Relaxed structures: Fm-3m Pt(100) on Cmcm Ta3N5(001)

10 cells of Pt(100) on 4 of Ta3N5(001), with [011] along [1-10]; the film is strained by +4.2% and −1.6% in the plane and −2.2% along its normal. The learned potential PET-MAD placed the film on the substrate, for up to three pairs of terminations. DFT then relaxed up to 6 Å on each side of the interface, with the rest of the substrate held and the rest of the film rigid, and the same atoms of each slab alone.

The interface (N100Pt60Ta60), relaxed in r2SCAN+rVV10:
220
Lattice="-1.937 5.1202 0 -13.5591 -5.1202 0 0 0 50.4" pbc="T T F"
N -11.625 -3.101 7.234
N -9.688 2.02 7.234
N -5.814 2.02 7.234
N -1.94 2.02 7.234
Ta -13.562 -3.659 7.499
Ta -11.625 1.461 7.499
Ta -7.751 1.461 7.499
Ta -3.877 1.461 7.499
N -11.624 -0.303 7.956
N -7.75 -0.303 7.956
N -3.876 -0.303 7.956
N -1.939 4.817 7.956
Ta -11.623 -1.88 9.059
Ta -7.749 -1.88 9.059
Ta -5.812 3.241 9.059
Ta -1.938 3.241 9.059
N -13.56 -2.613 9.169
N -9.686 -2.613 9.169
N -7.749 2.507 9.169
N -3.875 2.507 9.169
N -11.621 -0.463 10.567
N -7.747 -0.463 10.567
N -3.873 -0.463 10.567
N -1.935 4.658 10.567
N -11.623 -3.133 10.97
N -9.686 1.987 10.97
N -5.812 1.987 10.97
N -1.938 1.987 10.97
Ta -13.557 -3.74 11.168
Ta -11.62 1.381 11.168
Ta -7.745 1.38 11.168
Ta -3.872 1.381 11.168
Ta -11.622 -1.369 12.381
Ta -7.748 -1.369 12.381
Ta -3.874 -1.369 12.381
Ta -1.937 3.752 12.381
N -13.559 -1.963 12.521
N -9.685 -1.963 12.521
N -5.811 -1.963 12.521
N -3.874 3.158 12.521
N -13.559 -4.639 12.988
N -11.622 0.482 12.988
N -7.748 0.482 12.988
N -3.874 0.482 12.988
Ta -13.559 -3.104 14.332
Ta -9.685 -3.104 14.332
N -11.622 -2.426 14.332
N -7.748 -2.426 14.332
Ta -7.748 2.016 14.332
Ta -3.874 2.016 14.332
N -5.811 2.694 14.332
N -1.937 2.694 14.332
N -13.559 -4.639 15.676
N -11.622 0.482 15.676
N -7.748 0.482 15.676
N -3.874 0.482 15.676
N -13.559 -1.963 16.143
N -9.685 -1.963 16.143
N -5.811 -1.963 16.143
N -3.874 3.158 16.143
Ta -11.622 -1.369 16.283
Ta -7.748 -1.369 16.283
Ta -3.874 -1.369 16.283
Ta -1.937 3.752 16.283
Ta -13.559 -3.752 17.517
Ta -11.622 1.368 17.517
Ta -7.748 1.368 17.517
Ta -3.874 1.368 17.517
N -11.622 -3.158 17.657
N -9.685 1.963 17.657
N -5.811 1.963 17.657
N -1.937 1.963 17.657
N -11.622 -0.482 18.124
N -7.748 -0.482 18.124
N -3.874 -0.482 18.124
N -1.937 4.639 18.124
N -13.559 -2.694 19.468
N -9.685 -2.694 19.468
Ta -11.622 -2.016 19.468
Ta -7.748 -2.016 19.468
N -7.748 2.426 19.468
N -3.874 2.426 19.468
Ta -5.811 3.104 19.468
Ta -1.937 3.104 19.468
N -11.622 -0.482 20.812
N -7.748 -0.482 20.812
N -3.874 -0.482 20.812
N -1.937 4.639 20.812
N -11.622 -3.158 21.279
N -9.685 1.963 21.279
N -5.811 1.963 21.279
N -1.937 1.963 21.279
Ta -13.559 -3.752 21.419
Ta -11.622 1.368 21.419
Ta -7.748 1.368 21.419
Ta -3.874 1.368 21.419
Ta -11.622 -1.369 22.653
Ta -7.748 -1.369 22.653
Ta -3.874 -1.369 22.653
Ta -1.937 3.752 22.653
N -13.559 -1.963 22.793
N -9.685 -1.963 22.793
N -5.811 -1.963 22.793
N -3.874 3.158 22.793
N -13.559 -4.639 23.26
N -11.622 0.482 23.26
N -7.748 0.482 23.26
N -3.874 0.482 23.26
Ta -13.559 -3.104 24.604
Ta -9.685 -3.104 24.604
N -11.622 -2.426 24.604
N -7.748 -2.426 24.604
Ta -7.748 2.016 24.604
Ta -3.874 2.016 24.604
N -5.811 2.694 24.604
N -1.937 2.694 24.604
N -13.559 -4.639 25.948
N -11.622 0.482 25.948
N -7.748 0.482 25.948
N -3.874 0.482 25.948
N -13.559 -1.963 26.415
N -9.685 -1.963 26.415
N -5.811 -1.963 26.415
N -3.874 3.158 26.415
Ta -11.622 -1.369 26.555
Ta -7.748 -1.369 26.555
Ta -3.874 -1.369 26.555
Ta -1.937 3.752 26.555
Ta -13.575 -3.715 27.776
Ta -11.618 1.371 27.77
Ta -7.764 1.392 27.764
Ta -3.862 1.389 27.761
N -11.633 -3.16 27.889
N -9.686 1.983 27.905
N -5.81 1.958 27.883
N -1.946 2.006 27.917
N -11.636 -0.47 28.431
N -3.818 -0.469 28.445
N -7.731 -0.447 28.407
N -1.949 4.686 28.421
N -9.656 -2.707 29.653
N -13.627 -2.584 29.723
N -3.877 2.36 29.667
N -7.759 2.499 29.677
Ta -5.783 3.109 29.724
Ta -11.63 -2.067 29.756
Ta -7.804 -1.931 29.792
Ta -2.015 3.203 29.796
N -11.65 -3.715 31.012
N -8.054 -0.433 31.154
N -5.745 1.531 31.245
N -2.524 4.667 31.175
N -11.364 -0.787 31.279
N -3.888 -0.823 31.328
Ta -11.669 1.108 31.315
Ta -3.833 1.087 31.367
Ta -7.748 1.402 31.411
Ta -13.595 -3.786 31.497
N -9.751 2.029 31.476
N -1.999 2.051 31.467
Pt -4.677 -1.367 33.219
Pt -3.286 4.535 33.167
Pt -10.996 -1.104 33.291
Pt -8.383 -0.415 33.257
Pt -5.709 1.175 33.286
Pt -2.457 2.01 33.428
Pt -9.198 2.33 33.419
Pt -9.892 -3.556 33.748
Pt -13.458 -2.066 33.702
Pt -12.461 -4.614 33.783
Pt -3.63 0.339 35.245
Pt -4.526 2.955 35.188
Pt -6.287 -0.617 35.302
Pt -7.232 1.97 35.336
Pt -8.891 -1.708 35.499
Pt -9.861 0.78 35.511
Pt -0.916 1.235 35.529
Pt -1.886 3.814 35.513
Pt -11.616 -2.715 35.598
Pt -12.568 -0.219 35.62
Pt -4.411 -1.417 37.3
Pt -5.38 1.146 37.291
Pt -2.764 2.06 37.345
Pt -12.577 -4.566 37.408
Pt -9.772 -3.497 37.427
Pt -7.046 -2.453 37.368
Pt -13.557 -2.01 37.408
Pt -10.74 -0.947 37.442
Pt -1.792 -0.502 37.364
Pt -7.995 0.115 37.356
Pt -11.67 -2.751 39.291
Pt -8.958 -1.727 39.291
Pt -6.246 -0.703 39.291
Pt -12.638 -0.191 39.291
Pt -3.534 0.321 39.291
Pt -9.926 0.833 39.291
Pt -0.822 1.345 39.291
Pt -7.215 1.857 39.291
Pt -4.503 2.881 39.291
Pt -1.791 3.905 39.291
Pt -12.539 -4.543 41.207
Pt -9.827 -3.519 41.207
Pt -7.115 -2.495 41.207
Pt -13.508 -1.983 41.207
Pt -4.404 -1.471 41.207
Pt -10.796 -0.959 41.207
Pt -1.692 -0.447 41.207
Pt -8.084 0.065 41.207
Pt -5.372 1.089 41.207
Pt -2.66 2.113 41.207
Pt -11.667 -2.749 43.078
Pt -8.956 -1.725 43.078
Pt -6.244 -0.701 43.078
Pt -12.636 -0.189 43.078
Pt -3.532 0.323 43.078
Pt -9.924 0.835 43.078
Pt -0.82 1.347 43.078
Pt -7.212 1.859 43.078
Pt -4.5 2.883 43.078
Pt -1.789 3.907 43.078

The strained slab of Fm-3m Pt(100) alone (Pt60), relaxed in r2SCAN+rVV10:
60
Lattice="-1.937 5.1202 0 -13.5591 -5.1202 0 0 0 23.04" pbc="T T F"
Pt -12.64 -4.384 6.787
Pt -9.933 -3.362 6.787
Pt -7.217 -2.336 6.787
Pt -13.608 -1.823 6.786
Pt -4.505 -1.312 6.788
Pt -10.902 -0.802 6.787
Pt -1.793 -0.287 6.787
Pt -8.186 0.224 6.787
Pt -5.474 1.248 6.788
Pt -2.761 2.273 6.787
Pt -11.771 -2.593 8.659
Pt -9.059 -1.569 8.655
Pt -6.346 -0.544 8.657
Pt -12.739 -0.032 8.659
Pt -3.634 0.48 8.656
Pt -10.028 0.991 8.655
Pt -0.922 1.504 8.656
Pt -7.315 2.016 8.657
Pt -4.602 3.041 8.657
Pt -1.89 4.064 8.656
Pt -12.643 -4.385 10.562
Pt -9.93 -3.36 10.561
Pt -7.219 -2.337 10.56
Pt -13.611 -1.825 10.562
Pt -4.507 -1.312 10.561
Pt -10.898 -0.8 10.562
Pt -1.795 -0.288 10.561
Pt -8.188 0.223 10.56
Pt -5.476 1.248 10.561
Pt -2.764 2.272 10.561
Pt -11.771 -2.593 12.477
Pt -9.059 -1.569 12.477
Pt -6.347 -0.545 12.477
Pt -12.739 -0.033 12.477
Pt -3.635 0.479 12.477
Pt -10.027 0.991 12.477
Pt -0.923 1.503 12.477
Pt -7.316 2.015 12.477
Pt -4.604 3.039 12.477
Pt -1.892 4.064 12.477
Pt -12.64 -4.385 14.394
Pt -9.928 -3.361 14.394
Pt -7.216 -2.337 14.394
Pt -13.608 -1.825 14.394
Pt -4.505 -1.313 14.394
Pt -10.897 -0.801 14.394
Pt -1.793 -0.289 14.394
Pt -8.185 0.223 14.394
Pt -5.473 1.247 14.394
Pt -2.761 2.271 14.394
Pt -11.768 -2.591 16.265
Pt -9.056 -1.567 16.265
Pt -6.345 -0.543 16.265
Pt -12.737 -0.031 16.265
Pt -3.633 0.481 16.265
Pt -10.025 0.993 16.265
Pt -0.921 1.505 16.265
Pt -7.313 2.017 16.265
Pt -4.601 3.041 16.265
Pt -1.89 4.065 16.265
